Relaxed crystal structures

BiFeO3 (Pnma), relaxed in r2SCAN+U:
{"group": "Pnma", "cell": {"a": 5.664, "b": 7.81, "c": 5.436}, "sites": [["Bi", "4c", 0.0484, 0.25, 0.4916], ["Fe", "4a", 0, 0, 0], ["O", "4c", 0.4719, 0.25, 0.5961], ["O", "8d", 0.1989, 0.5461, 0.6945]]}

MgFeCrO4 (Imma), relaxed in r2SCAN+U:
{"group": "Imma", "cell": {"a": 5.944, "b": 5.956, "c": 8.386}, "sites": [["Mg", "4e", 0, 0.25, 0.6267], ["Fe", "4c", 0.25, 0.25, 0.25], ["Cr", "4a", 0, 0, 0], ["O", "8h", 0, 0.0192, 0.2378], ["O", "8i", 0.2257, 0.25, 0.0076]]}

DyFeO3 (Pnma), relaxed in r2SCAN+U:
{"group": "Pnma", "cell": {"a": 5.599, "b": 7.617, "c": 5.272}, "sites": [["Dy", "4c", 0.0696, 0.25, 0.4803], ["Fe", "4a", 0, 0, 0], ["O", "4c", 0.4597, 0.25, 0.6132], ["O", "8d", 0.1956, 0.5581, 0.6928]]}

Dy2O3 (Ia-3), no spin, relaxed in r2SCAN+U:
{"group": "Ia-3", "cell": {"a": 10.598}, "sites": [["Dy", "8b", 0.25, 0.25, 0.25], ["Dy", "24d", 0.9675, 0, 0.25], ["O", "48e", 0.391, 0.1514, 0.3795]]}

Zn2Fe3CrO8 (R-3m), relaxed in r2SCAN+U:
{"group": "R-3m", "cell": {"a": 5.958, "c": 14.552}, "sites": [["Zn", "6c", 0, 0, 0.3745], ["Fe", "9d", 0.5, 0, 0.5], ["Cr", "3a", 0, 0, 0], ["O", "6c", 0, 0, 0.2399], ["O", "18h", 0.1522, 0.8478, 0.0851]]}

FeAlTiO5 (Cmc21), relaxed in r2SCAN+U:
{"group": "Cmc2_1", "cell": {"a": 3.699, "b": 9.676, "c": 9.662}, "sites": [["Fe", "4a", 0, 0.1381, 0], ["Al", "4a", 0, 0.1886, 0.3215], ["Ti", "4a", 0, 0.1321, 0.6359], ["O", "4a", 0, 0.0482, 0.1908], ["O", "4a", 0, 0.0537, 0.4549], ["O", "4a", 0, 0.2558, 0.8159], ["O", "4a", 0, 0.3039, 0.4912], ["O", "4a", 0, 0.314, 0.1575]]}

FeAlTiO5 (C2/m), relaxed in r2SCAN+U:
{"group": "C2/m", "cell": {"a": 9.592, "b": 3.664, "c": 9.852, "beta": 88.94}, "sites": [["Ti", "4i", 0.1834, 0, 0.2399], ["Fe", "4i", 0.139, 0, 0.5628], ["Al", "4i", 0.1411, 0, 0.9447], ["O", "4i", 0.7564, 0, 0.2329], ["O", "4i", 0.0427, 0, 0.1147], ["O", "4i", 0.0505, 0, 0.3795], ["O", "4i", 0.3116, 0, 0.0634], ["O", "4i", 0.3076, 0, 0.4164]]}

PrFe3(BO3)4 (R32), relaxed in r2SCAN+U:
{"group": "R32", "cell": {"a": 9.628, "c": 7.663}, "sites": [["Pr", "3a", 0, 0, 0], ["Fe", "9d", 0.5501, 0, 0], ["B", "3b", 0, 0, 0.5], ["B", "9e", 0.4466, 0, 0.5], ["O", "9e", 0.59, 0, 0.5], ["O", "9e", 0.8564, 0, 0.5], ["O", "18f", 0.0253, 0.215, 0.1866]]}

DyFeO3 (Pnma), relaxed in r2SCANh:
{"group": "Pnma", "cell": {"a": 5.583, "b": 7.58, "c": 5.254}, "sites": [["Dy", "4c", 0.0699, 0.25, 0.4805], ["Fe", "4a", 0, 0, 0], ["O", "4c", 0.4607, 0.25, 0.6118], ["O", "8d", 0.1955, 0.5573, 0.693]]}
